Relaxed point defects in YNbO4 (C2/c)

Each is one defect in a periodic cell, named by the atoms that it adds and removes. Nearby atoms may have rearranged, and its site needn't be the most stable one. Unless it was free, the lattice is the bulk crystal's, which may come from another functional.

Cr in place of one Nb atom (CrNb9O40Y10, charge +1), loosely relaxed in r2SCAN:
60
Lattice="7.2411 5.4922 3.7761 7.2411 -5.4922 3.7761 3.2286 5.4922 -7.6013" pbc="T T T"
O 3.987 5.102 -6.514
O 5.641 3.119 -5.12
O 6.113 5.799 -4.948
Y 7.722 4.042 -4.753
Nb 4.227 4.308 -4.765
O 2.758 3.2 -4.414
O 9.412 5.945 -4.312
O 7.528 2.292 -3.194
O 10.943 7.744 -3.147
O 11.753 5.038 -3.046
Nb 6.065 1.172 -2.854
Y 9.627 1.412 -2.878
Cr 9.626 6.8 -2.879
O 7.503 5.039 -2.711
O 4.637 2.34 -2.555
O 11.724 2.291 -2.561
O 8.309 7.741 -2.607
O 9.843 5.945 -1.445
O 9.406 3.22 -1.341
O 6.282 0.344 -1.115
Y 11.53 4.043 -1.006
Y 4.391 4.085 -0.967
Nb 7.882 4.259 -1.024
Nb 15.028 4.309 -0.993
Y 7.921 -1.353 -0.896
O 2.5 0.346 -0.818
O 9.531 0.378 -0.79
O 13.142 5.798 -0.808
O 6.457 3.119 -0.618
O 13.614 3.121 -0.639
O 4.144 2.34 0.624
O 11.24 2.348 0.586
O 11.67 -0.325 0.74
O 8.221 5.192 0.657
O 4.615 -0.345 0.785
O 15.265 5.102 0.756
Nb 2.717 1.171 0.922
Nb 9.784 1.225 0.93
Y 13.294 1.366 0.898
Y 9.79 6.939 0.89
Y 6.233 1.447 0.953
O 11.408 5.148 1.058
O 7.802 -0.3 1.185
O 8.327 2.367 1.254
O 9.566 -2.372 2.46
O 6.026 3.2 2.48
O 13.099 3.167 2.462
O 10.018 0.354 2.635
Y 8.104 4.14 2.739
Nb 11.632 4.296 2.81
Nb 8.142 -1.23 2.867
O 13.247 0.353 2.984
O 6.619 -2.272 3.184
O 10.167 3.166 3.156
O 14.936 2.367 4.365
Nb 13.479 1.224 4.688
Y 9.971 1.366 4.722
O 11.596 -0.325 4.879
O 12.024 2.347 5.035
O 13.734 0.378 6.409

Cr in place of one Nb atom (CrNb9O40Y10, charge -3), loosely relaxed in r2SCAN:
60
Lattice="7.2411 5.4922 3.7761 7.2411 -5.4922 3.7761 3.2286 5.4922 -7.6013" pbc="T T T"
O 4.043 5.165 -6.519
O 5.713 3.196 -5.082
O 6.14 5.863 -4.945
Y 7.833 4.115 -4.767
Nb 4.231 4.309 -4.782
O 2.793 3.185 -4.373
O 7.536 2.336 -3.218
O 11.024 7.782 -3.244
O 11.686 5.08 -3.011
Nb 6.089 1.197 -2.863
Y 9.619 1.432 -2.886
Cr 9.579 6.652 -2.882
O 7.611 5.139 -2.763
O 4.629 2.33 -2.522
O 11.704 2.32 -2.549
O 8.188 7.812 -2.518
O 9.366 3.159 -1.34
O 9.752 5.82 -1.163
O 6.278 0.353 -1.126
Y 7.949 -1.482 -1.021
Y 4.39 4.076 -0.972
Y 11.413 4.112 -1
Nb 15.009 4.319 -0.986
Nb 7.969 4.409 -1.018
O 9.597 0.331 -0.872
O 2.5 0.348 -0.813
O 13.112 5.863 -0.821
O 13.531 3.196 -0.693
O 6.517 3.207 -0.617
O 4.15 2.326 0.576
O 11.235 2.333 0.567
O 11.674 -0.339 0.736
O 4.614 -0.329 0.784
O 8.073 5.169 0.804
O 15.192 5.177 0.753
Nb 2.69 1.195 0.921
Nb 9.804 1.154 0.887
Y 13.413 1.466 0.892
Y 9.743 6.907 0.872
O 7.938 -0.33 1.027
Y 6.281 1.415 0.965
O 11.407 5.164 1.056
O 8.37 2.318 1.257
O 9.514 -2.289 2.44
O 5.973 3.184 2.43
O 13.064 3.192 2.438
O 10.01 0.376 2.648
Nb 8.054 -1.098 2.848
Nb 11.622 4.342 2.808
Y 8.054 3.994 2.865
O 6.31 0.322 3.001
O 13.248 0.374 2.954
O 6.65 -2.341 3.161
O 10.18 3.19 3.18
O 14.884 2.318 4.352
Nb 13.45 1.157 4.72
Y 9.823 1.455 4.715
O 11.59 -0.341 4.868
O 12.017 2.328 5.046
O 13.653 0.329 6.479

Cr in place of one Nb atom (CrNb9O40Y10, atomic moments summing to 0.9 μB), loosely relaxed in r2SCAN:
60
Lattice="7.2411 5.4922 3.7761 7.2411 -5.4922 3.7761 3.2286 5.4922 -7.6013" pbc="T T T"
O 4.006 5.117 -6.516
O 5.667 3.142 -5.11
O 6.125 5.815 -4.956
Y 7.763 4.071 -4.759
Nb 4.238 4.31 -4.769
O 2.781 3.199 -4.405
O 7.538 2.301 -3.208
O 10.985 7.734 -3.202
O 11.735 5.038 -3.05
Nb 6.078 1.182 -2.862
Y 9.629 1.407 -2.888
Cr 9.626 6.759 -2.888
O 7.531 5.048 -2.724
O 11.719 2.296 -2.562
O 8.269 7.738 -2.574
O 4.638 2.333 -2.549
O 9.813 5.917 -1.361
O 9.395 3.187 -1.338
O 6.288 0.341 -1.129
Y 7.943 -1.401 -0.958
Y 4.392 4.081 -0.973
Y 11.493 4.069 -1.013
Nb 7.91 4.287 -1.021
Nb 15.019 4.307 -1.004
O 2.498 0.344 -0.821
O 9.554 0.36 -0.816
O 13.131 5.818 -0.815
O 13.59 3.142 -0.661
O 6.478 3.139 -0.624
O 4.146 2.335 0.604
O 11.241 2.34 0.574
O 11.682 -0.328 0.737
O 15.254 5.119 0.739
O 8.194 5.17 0.695
O 4.62 -0.344 0.774
Nb 2.709 1.178 0.913
Nb 9.792 1.208 0.913
Y 13.339 1.389 0.892
Y 9.782 6.92 0.86
Y 6.246 1.427 0.965
O 7.84 -0.319 1.127
O 11.407 5.146 1.054
O 8.338 2.347 1.254
O 9.549 -2.349 2.447
O 6.008 3.197 2.455
O 13.092 3.17 2.452
O 10.021 0.359 2.629
Nb 8.117 -1.203 2.846
Y 8.087 4.091 2.784
Nb 11.635 4.303 2.802
O 13.249 0.355 2.977
O 6.635 -2.308 3.159
O 6.224 0.419 3.186
O 10.178 3.172 3.153
O 14.929 2.345 4.346
Nb 13.474 1.21 4.691
Y 9.928 1.389 4.715
O 11.585 -0.328 4.87
O 12.025 2.341 5.033
O 13.72 0.36 6.415

Cr in place of one Nb atom (CrNb23O96Y24, charge -1, atomic moments summing to 1.8 μB), relaxed in r2SCAN:
144
Lattice="0.4703 -5.4922 11.3873 -7.0843 10.9844 0.0196 -7.0843 -10.9844 0.0196" pbc="T T T"
O -10.026 2.336 0.647
O -2.93 2.309 0.617
O -6.479 7.825 0.637
O -6.536 -3.2 0.672
O -5.857 -5.921 0.818
O -2.482 -0.358 0.793
O -9.565 -0.336 0.801
O -6.033 5.148 0.795
Y -7.931 -9.58 0.978
Cr -7.935 -4.259 0.972
Y -11.423 -4.078 0.972
Y -4.441 -4.079 0.969
Nb -11.473 1.189 0.981
Nb -4.387 1.189 0.961
Y -7.93 1.424 0.965
Nb -7.932 6.688 0.971
O -9.985 -5.905 1.127
O -6.295 -0.337 1.137
O -9.824 5.148 1.146
O -13.38 -0.358 1.155
O -5.846 -8.68 1.311
O -9.326 -3.195 1.265
O -2.298 -3.158 1.287
O -5.835 2.336 1.293
O -8.175 -7.825 2.531
O -11.701 -2.331 2.543
O -4.621 -2.328 2.546
O -8.167 3.167 2.541
O -7.759 -5.122 2.584
O -11.254 0.339 2.708
O -4.167 0.347 2.693
O -7.712 5.846 2.707
Y -6.097 -6.884 2.848
Nb -9.614 -6.657 2.84
Y -9.599 -1.443 2.836
Y -2.532 -1.415 2.858
Nb -13.154 -1.196 2.887
Nb -6.077 -1.191 2.862
Y -6.067 4.09 2.859
Nb -9.62 4.307 2.874
O -7.984 -10.641 3.043
O -4.431 -5.139 3.041
O -7.985 0.356 3.023
O -11.547 -5.124 3.06
O -3.988 -7.818 3.183
O -0.44 -2.332 3.18
O -3.978 3.173 3.2
O -7.528 -2.298 3.254
O -6.323 -8.658 4.435
O -9.865 -3.152 4.443
O -2.772 -3.156 4.434
O -6.321 2.335 4.432
O -5.864 -11.332 4.598
O -9.399 -5.821 4.595
O -2.319 -5.837 4.592
O -5.858 -0.339 4.594
Y -7.774 -4.091 4.706
Nb -7.768 -9.797 4.779
Nb -11.312 -4.293 4.784
Nb -4.223 -4.298 4.765
Nb -7.771 1.189 4.756
Y -11.312 1.411 4.766
Y -4.225 1.42 4.751
Y -7.769 6.904 4.771
O -6.145 -5.837 4.918
O -9.672 -0.35 4.924
O -2.591 -0.346 4.925
O -6.14 5.148 4.935
O -9.218 -8.655 5.107
O -12.768 -3.153 5.115
O -5.677 -3.163 5.093
O -9.221 2.33 5.097
O -4.476 -7.819 6.32
O -8.015 -2.337 6.328
O -0.933 -2.325 6.324
O -4.472 3.163 6.329
O -7.558 -10.634 6.514
O -11.103 -5.149 6.512
O -4.02 -5.146 6.497
O -7.559 0.346 6.49
Y -5.924 -12.386 6.674
Y -9.459 -6.898 6.662
Y -2.385 -6.903 6.65
Nb -5.93 -6.68 6.66
Y -5.926 -1.414 6.655
Nb -9.462 -1.194 6.653
Nb -2.379 -1.181 6.662
Nb -5.923 4.304 6.664
O -7.828 -5.144 6.82
O -11.37 0.345 6.828
O -4.282 0.346 6.819
O -7.835 5.84 6.835
O -7.371 -7.825 6.997
O -10.918 -2.33 6.998
O -3.828 -2.326 6.99
O -7.376 3.163 6.99
O -9.71 -8.654 8.235
O -13.257 -3.165 8.242
O -6.167 -3.163 8.229
O -9.708 2.336 8.235
O -5.718 -5.843 8.394
O -9.252 -0.348 8.388
O -2.157 -0.343 8.4
O -5.712 5.147 8.395
Nb -4.079 -9.792 8.542
Nb -0.537 -4.302 8.549
Nb -4.08 1.2 8.547
Y -7.611 -9.581 8.624
Nb -7.619 -4.306 8.556
Y -11.161 -4.072 8.576
Y -4.081 -4.081 8.565
Y -7.622 1.408 8.559
O -5.985 -11.313 8.734
O -9.529 -5.832 8.729
O -2.444 -5.841 8.719
O -5.987 -0.345 8.717
O -5.522 -8.645 8.882
O -9.066 -3.16 8.892
O -1.985 -3.163 8.879
O -5.535 2.339 8.877
O -7.863 -7.792 10.075
O -11.413 -2.322 10.126
O -4.316 -2.325 10.127
O -7.867 3.159 10.132
O -3.843 -10.618 10.267
O -7.405 -5.137 10.295
O -0.322 -5.149 10.279
O -3.871 0.355 10.27
Nb -2.237 -6.69 10.45
Nb -5.776 -12.151 10.493
Y -5.792 -6.937 10.49
Nb -9.312 -6.681 10.462
Y -9.324 -1.403 10.465
Y -2.208 -1.392 10.469
Nb -5.769 -1.184 10.454
Y -5.774 4.077 10.458
O -4.137 -5.152 10.622
O -11.223 -5.146 10.637
O -7.678 0.354 10.622
O -7.617 -10.62 10.745
O -7.215 -13.322 10.8
O -10.768 -7.819 10.782
O -3.69 -7.823 10.788
O -7.222 -2.323 10.786

Cr in place of one Nb atom (CrNb23O96Y24, charge -2, atomic moments summing to 2.7 μB), relaxed in r2SCAN:
144
Lattice="0.4703 -5.4922 11.3873 -7.0843 10.9844 0.0196 -7.0843 -10.9844 0.0196" pbc="T T T"
O -6.514 -3.178 0.643
O -2.927 2.332 0.597
O -10.031 2.356 0.649
O -6.473 7.832 0.639
O -6.065 -5.835 0.833
O -9.57 -0.314 0.797
O -2.476 -0.345 0.792
O -6.008 5.153 0.792
Y -7.931 -9.561 0.974
Cr -7.931 -4.431 0.973
Y -11.352 -4.043 0.966
Y -4.51 -4.043 0.974
Nb -11.481 1.212 0.987
Nb -4.381 1.209 0.954
Y -7.932 1.435 0.967
Nb -7.932 6.707 0.967
O -9.798 -5.836 1.113
O -6.291 -0.316 1.142
O -9.855 5.154 1.145
O -13.389 -0.343 1.151
O -5.851 -8.651 1.328
O -9.348 -3.178 1.297
O -2.306 -3.152 1.281
O -5.831 2.354 1.288
O -11.713 -2.327 2.545
O -8.163 3.181 2.535
O -8.184 -7.84 2.56
O -4.611 -2.312 2.562
O -11.26 0.343 2.699
O -4.157 0.369 2.684
O -7.71 5.853 2.697
O -7.788 -5.168 2.809
Y -9.583 -1.495 2.791
Y -6.124 -6.857 2.883
Nb -9.555 -6.593 2.871
Y -2.534 -1.41 2.851
Nb -13.157 -1.188 2.877
Nb -6.086 -1.194 2.857
Y -6.042 4.101 2.851
Nb -9.624 4.314 2.863
O -7.986 -10.635 3.037
O -11.505 -5.118 3.04
O -4.454 -5.131 3.042
O -7.988 0.359 3.015
O -3.991 -7.807 3.185
O -0.444 -2.326 3.177
O -3.944 3.217 3.188
O -7.519 -2.296 3.291
O -6.316 -8.649 4.437
O -2.775 -3.156 4.437
O -6.32 2.339 4.417
O -9.874 -3.148 4.476
O -5.859 -11.325 4.585
O -2.321 -5.831 4.586
O -5.862 -0.329 4.586
O -9.467 -5.824 4.676
Nb -7.767 1.185 4.746
Y -4.223 1.441 4.732
Nb -7.772 -9.781 4.766
Nb -11.305 -4.306 4.789
Nb -4.229 -4.3 4.773
Y -7.782 -4.1 4.754
Y -11.301 1.413 4.753
Y -7.768 6.907 4.76
O -9.659 -0.351 4.912
O -2.605 -0.338 4.906
O -6.133 5.149 4.924
O -6.116 -5.833 4.966
O -9.222 -8.652 5.124
O -12.766 -3.161 5.102
O -5.675 -3.164 5.112
O -9.212 2.334 5.088
O -4.461 -7.82 6.321
O -0.932 -2.327 6.307
O -4.481 3.17 6.33
O -8.016 -2.322 6.362
O -7.561 -10.645 6.483
O -11.14 -5.132 6.545
O -3.998 -5.141 6.507
O -7.562 0.354 6.492
Y -5.916 -12.39 6.642
Y -2.381 -6.904 6.647
Nb -9.468 -1.177 6.649
Nb -2.39 -1.192 6.63
Y -9.471 -6.891 6.696
Nb -5.917 -6.688 6.694
Y -5.931 -1.405 6.652
Nb -5.923 4.318 6.665
O -11.346 0.358 6.802
O -4.3 0.354 6.802
O -7.829 5.842 6.826
O -7.832 -5.147 6.855
O -7.378 -7.819 6.981
O -10.916 -2.32 7.004
O -3.841 -2.329 6.982
O -7.372 3.171 6.988
O -9.719 -8.66 8.225
O -13.265 -3.161 8.225
O -6.169 -3.157 8.241
O -9.708 2.335 8.235
O -5.709 -5.839 8.414
O -9.264 -0.337 8.397
O -2.187 -0.346 8.351
O -5.727 5.151 8.405
Nb -4.082 -9.8 8.535
Nb -0.54 -4.297 8.544
Nb -4.085 1.193 8.539
Y -7.608 -9.592 8.581
Nb -7.622 -4.297 8.58
Y -4.084 -4.082 8.569
Y -11.174 -4.047 8.6
Y -7.627 1.414 8.56
O -5.926 -11.316 8.658
O -2.435 -5.835 8.715
O -5.985 -0.338 8.719
O -9.543 -5.819 8.751
O -5.513 -8.639 8.85
O -9.076 -3.154 8.917
O -1.988 -3.154 8.865
O -5.538 2.336 8.874
O -7.872 -7.787 10.038
O -11.452 -2.273 10.144
O -4.313 -2.317 10.122
O -7.865 3.166 10.13
O -3.887 -10.607 10.287
O -7.399 -5.135 10.307
O -0.326 -5.139 10.278
O -3.853 0.359 10.268
Nb -2.234 -6.679 10.449
Y -2.183 -1.368 10.435
Nb -5.838 -12.084 10.463
O -7.607 -10.66 10.525
Y -5.807 -6.986 10.536
Nb -9.306 -6.687 10.474
Y -9.35 -1.388 10.469
Nb -5.765 -1.18 10.46
Y -5.777 4.082 10.459
O -11.243 -5.122 10.647
O -4.125 -5.149 10.625
O -7.682 0.362 10.625
O -7.208 -13.332 10.773
O -10.783 -7.804 10.768
O -3.677 -7.818 10.781
O -7.228 -2.309 10.79

Cr in place of one Nb atom (CrNb9O40Y10, charge +1), loosely relaxed in HSE06:
60
Lattice="7.2411 5.4922 3.7761 7.2411 -5.4922 3.7761 3.2286 5.4922 -7.6013" pbc="T T T"
O 3.989 5.1 -6.51
O 5.627 3.13 -5.126
O 6.109 5.797 -4.951
Nb 4.224 4.313 -4.77
Y 7.713 4.032 -4.75
O 2.762 3.216 -4.404
O 9.407 5.957 -4.288
O 7.518 2.272 -3.2
O 11.77 5.025 -3.05
O 10.929 7.732 -3.15
Nb 6.063 1.157 -2.858
Y 9.627 1.413 -2.879
Cr 9.626 6.807 -2.878
O 7.486 5.026 -2.708
O 11.734 2.272 -2.556
O 8.323 7.732 -2.605
O 4.645 2.32 -2.55
O 9.85 5.957 -1.468
O 9.396 3.24 -1.348
O 6.277 0.349 -1.121
Y 11.54 4.032 -1.009
Y 4.391 4.083 -0.966
Nb 7.875 4.27 -1.027
Nb 15.03 4.314 -0.987
Y 7.915 -1.343 -0.89
O 2.505 0.349 -0.812
O 9.528 0.383 -0.784
O 13.145 5.798 -0.807
O 6.462 3.135 -0.611
O 13.626 3.131 -0.631
O 4.136 2.32 0.618
O 11.23 2.328 0.576
O 8.223 5.195 0.645
O 11.663 -0.332 0.733
O 4.616 -0.349 0.783
O 15.264 5.1 0.753
Nb 2.719 1.157 0.926
Nb 9.783 1.215 0.933
Y 13.285 1.358 0.896
Y 6.236 1.455 0.943
Y 9.787 6.946 0.9
O 11.408 5.142 1.061
O 7.8 -0.297 1.198
O 8.339 2.356 1.265
O 9.561 -2.357 2.452
O 6.021 3.216 2.472
O 13.085 3.185 2.454
O 10.02 0.358 2.632
Y 8.108 4.149 2.733
Nb 11.633 4.311 2.81
Nb 8.148 -1.221 2.87
O 13.245 0.357 2.987
O 6.629 -2.251 3.192
O 10.18 3.186 3.165
O 14.925 2.354 4.354
Nb 13.481 1.214 4.686
Y 9.981 1.359 4.723
O 11.603 -0.332 4.886
O 12.035 2.328 5.045
O 13.737 0.382 6.403

Cr in place of one Nb atom (CrNb9O40Y10, atomic moments summing to 0.9 μB), loosely relaxed in HSE06:
60
Lattice="7.2411 5.4922 3.7761 7.2411 -5.4922 3.7761 3.2286 5.4922 -7.6013" pbc="T T T"
O 4.006 5.11 -6.512
O 5.652 3.153 -5.118
O 6.123 5.819 -4.962
Y 7.754 4.067 -4.754
Nb 4.238 4.322 -4.768
O 2.787 3.213 -4.398
O 7.529 2.281 -3.213
O 10.976 7.719 -3.204
O 11.741 5.033 -3.054
Nb 6.077 1.168 -2.861
Y 9.63 1.406 -2.888
Cr 9.626 6.756 -2.888
O 7.523 5.04 -2.719
O 11.727 2.279 -2.558
O 8.279 7.722 -2.571
O 4.646 2.315 -2.544
O 9.811 5.922 -1.371
O 9.387 3.205 -1.343
O 6.285 0.345 -1.135
Y 7.941 -1.39 -0.952
Y 4.391 4.082 -0.973
Y 11.502 4.066 -1.02
Nb 7.904 4.297 -1.023
Nb 15.02 4.32 -1.007
O 2.502 0.346 -0.814
O 9.556 0.366 -0.811
O 13.133 5.821 -0.809
O 13.604 3.155 -0.653
O 6.484 3.156 -0.619
O 4.139 2.316 0.599
O 11.232 2.326 0.567
O 11.678 -0.335 0.732
O 15.253 5.111 0.735
O 8.194 5.169 0.685
O 4.62 -0.351 0.771
Nb 2.708 1.166 0.913
Nb 9.793 1.196 0.912
Y 13.333 1.379 0.888
Y 9.779 6.92 0.868
Y 6.249 1.428 0.959
O 7.838 -0.32 1.138
O 11.406 5.139 1.056
O 8.35 2.334 1.263
O 9.542 -2.334 2.442
O 6.001 3.212 2.448
O 13.082 3.186 2.445
O 10.021 0.366 2.625
Y 8.088 4.102 2.777
Nb 11.636 4.319 2.801
Nb 8.124 -1.192 2.851
O 13.249 0.361 2.98
O 6.643 -2.288 3.167
O 6.224 0.425 3.196
O 10.188 3.189 3.161
O 14.919 2.333 4.337
Nb 13.474 1.198 4.691
Y 9.934 1.379 4.718
O 11.59 -0.333 4.874
O 12.036 2.326 5.038
O 13.719 0.367 6.411

Cr in place of one Nb atom (CrNb9O40Y10, charge -1, atomic moments summing to 1.9 μB), loosely relaxed in HSE06:
60
Lattice="7.2411 5.4922 3.7761 7.2411 -5.4922 3.7761 3.2286 5.4922 -7.6013" pbc="T T T"
O 4.014 5.13 -6.494
O 5.673 3.174 -5.076
O 6.123 5.836 -4.949
Nb 4.223 4.298 -4.763
Y 7.781 4.093 -4.746
O 2.777 3.197 -4.372
O 7.522 2.295 -3.204
O 11.01 7.768 -3.18
O 11.692 5.051 -3.041
Nb 6.07 1.185 -2.853
Y 9.613 1.403 -2.879
Cr 9.607 6.727 -2.876
O 7.553 5.071 -2.711
O 8.213 7.775 -2.582
O 4.624 2.307 -2.519
O 11.703 2.288 -2.548
O 9.359 3.174 -1.327
O 9.78 5.859 -1.275
O 6.275 0.341 -1.132
Y 7.935 -1.452 -0.994
Y 4.374 4.073 -0.961
Y 11.442 4.091 -1.006
Nb 7.922 4.322 -1.002
Nb 15.003 4.29 -0.989
O 2.48 0.345 -0.798
O 9.558 0.339 -0.825
O 13.095 5.841 -0.796
O 13.549 3.175 -0.671
O 6.488 3.176 -0.615
O 4.126 2.306 0.597
O 11.216 2.311 0.571
O 11.669 -0.35 0.734
O 8.141 5.146 0.742
O 15.219 5.132 0.736
O 4.607 -0.355 0.773
Nb 2.682 1.176 0.928
Nb 9.786 1.173 0.908
Y 13.359 1.413 0.901
Y 9.749 6.896 0.86
Y 6.247 1.403 0.985
O 7.863 -0.34 1.095
O 11.383 5.137 1.075
O 8.349 2.309 1.264
O 5.98 3.194 2.44
O 9.504 -2.311 2.452
O 13.056 3.186 2.455
O 10.008 0.365 2.637
Nb 8.073 -1.163 2.849
Y 8.062 4.035 2.84
Nb 11.617 4.315 2.81
O 13.223 0.359 2.989
O 6.231 0.363 3.117
O 6.639 -2.318 3.168
O 10.179 3.188 3.173
O 14.888 2.306 4.35
Nb 13.45 1.176 4.714
Y 9.868 1.412 4.728
O 11.563 -0.351 4.898
O 12.018 2.31 5.057
O 13.692 0.342 6.442

Cr in place of one Nb atom (CrNb9O40Y10, charge -2, atomic moments summing to 2.7 μB), loosely relaxed in HSE06:
60
Lattice="7.2411 5.4922 3.7761 7.2411 -5.4922 3.7761 3.2286 5.4922 -7.6013" pbc="T T T"
O 4.027 5.15 -6.484
O 5.694 3.2 -5.068
O 6.154 5.858 -4.948
Y 7.82 4.116 -4.778
Nb 4.219 4.294 -4.758
O 2.797 3.189 -4.342
O 7.524 2.307 -3.224
O 11.036 7.778 -3.212
O 11.482 5.136 -3.025
Nb 6.079 1.193 -2.861
Y 9.612 1.418 -2.877
Cr 9.613 6.543 -2.878
O 7.742 5.136 -2.731
O 4.625 2.302 -2.502
O 11.7 2.308 -2.53
O 8.19 7.777 -2.542
O 9.349 3.161 -1.309
O 6.291 0.342 -1.15
Y 7.963 -1.519 -1.054
Y 4.378 4.076 -0.965
Y 11.404 4.115 -0.976
Nb 15.006 4.293 -0.996
Nb 7.973 4.386 -0.969
O 9.74 5.812 -1.036
O 2.464 0.342 -0.778
O 9.599 0.336 -0.847
O 6.019 5.85 -0.809
O 13.071 5.858 -0.806
O 6.515 3.22 -0.653
O 13.531 3.2 -0.688
O 4.13 2.302 0.574
O 11.219 2.305 0.584
O 4.598 -0.358 0.745
O 11.684 -0.357 0.74
O 15.197 5.149 0.73
O 8.054 5.129 0.829
Nb 2.675 1.193 0.933
Nb 9.79 1.151 0.903
Y 6.263 1.393 0.936
Y 13.434 1.445 0.897
Y 9.733 6.884 0.912
O 7.941 -0.363 1.019
O 11.399 5.135 1.102
O 8.362 2.293 1.248
O 5.959 3.19 2.412
O 9.482 -2.273 2.499
O 13.063 3.177 2.457
O 9.978 0.358 2.656
Nb 8.025 -1.108 2.815
Nb 11.619 4.293 2.812
O 6.255 0.323 2.885
Y 8.033 3.974 2.901
O 6.647 -2.331 3.156
O 10.175 3.177 3.166
O 14.875 2.292 4.377
Nb 13.446 1.152 4.721
Y 9.804 1.445 4.726
O 11.554 -0.357 4.882
O 12.018 2.306 5.041
O 13.638 0.336 6.471

Cr in place of one Nb atom (CrNb9O40Y10, charge -3, atomic moments summing to 3.6 μB), loosely relaxed in HSE06:
60
Lattice="7.2411 5.4922 3.7761 7.2411 -5.4922 3.7761 3.2286 5.4922 -7.6013" pbc="T T T"
O 4.04 5.146 -6.484
O 5.712 3.209 -5.079
O 6.157 5.859 -4.939
Y 7.839 4.127 -4.777
Nb 4.232 4.289 -4.763
O 2.801 3.192 -4.346
O 7.526 2.34 -3.23
O 11.061 7.77 -3.202
O 4.447 5.126 -3.037
O 11.488 5.138 -3.027
Nb 6.118 1.168 -2.877
Y 9.597 1.414 -2.877
Cr 9.624 6.534 -2.881
O 7.812 5.181 -2.752
O 8.224 7.828 -2.572
O 4.648 2.284 -2.508
O 11.7 2.3 -2.538
O 9.365 3.177 -1.318
Y 7.959 -1.5 -1.056
O 6.239 0.354 -1.123
Y 4.413 4.087 -0.963
Y 11.453 4.101 -0.976
Nb 15.031 4.306 -0.983
Nb 7.992 4.413 -0.975
O 9.755 5.843 -1.039
O 9.611 0.339 -0.855
O 2.494 0.356 -0.777
O 6.093 5.857 -0.842
O 13.071 5.869 -0.833
O 6.545 3.231 -0.685
O 13.472 3.203 -0.592
O 4.121 2.331 0.587
O 11.216 2.296 0.595
O 4.577 -0.338 0.766
O 8.091 5.116 0.827
O 15.127 5.219 0.802
Nb 9.804 1.132 0.902
Nb 2.687 1.194 0.938
Y 6.266 1.424 0.944
Y 13.457 1.485 0.875
Y 9.745 6.89 0.915
O 7.955 -0.374 1.016
O 11.402 5.126 1.094
O 8.388 2.282 1.237
O 6.04 3.186 2.3
O 9.5 -2.27 2.498
O 13.063 3.188 2.475
O 9.985 0.354 2.664
Nb 8.04 -1.111 2.811
Nb 11.625 4.319 2.819
O 6.276 0.32 2.872
Y 8.007 3.961 2.898
O 6.658 -2.323 3.166
O 10.188 3.184 3.168
O 14.874 2.27 4.375
Nb 13.43 1.118 4.732
Y 9.844 1.44 4.725
O 11.657 -0.31 4.813
O 12.041 2.326 5.047
O 13.681 0.345 6.494
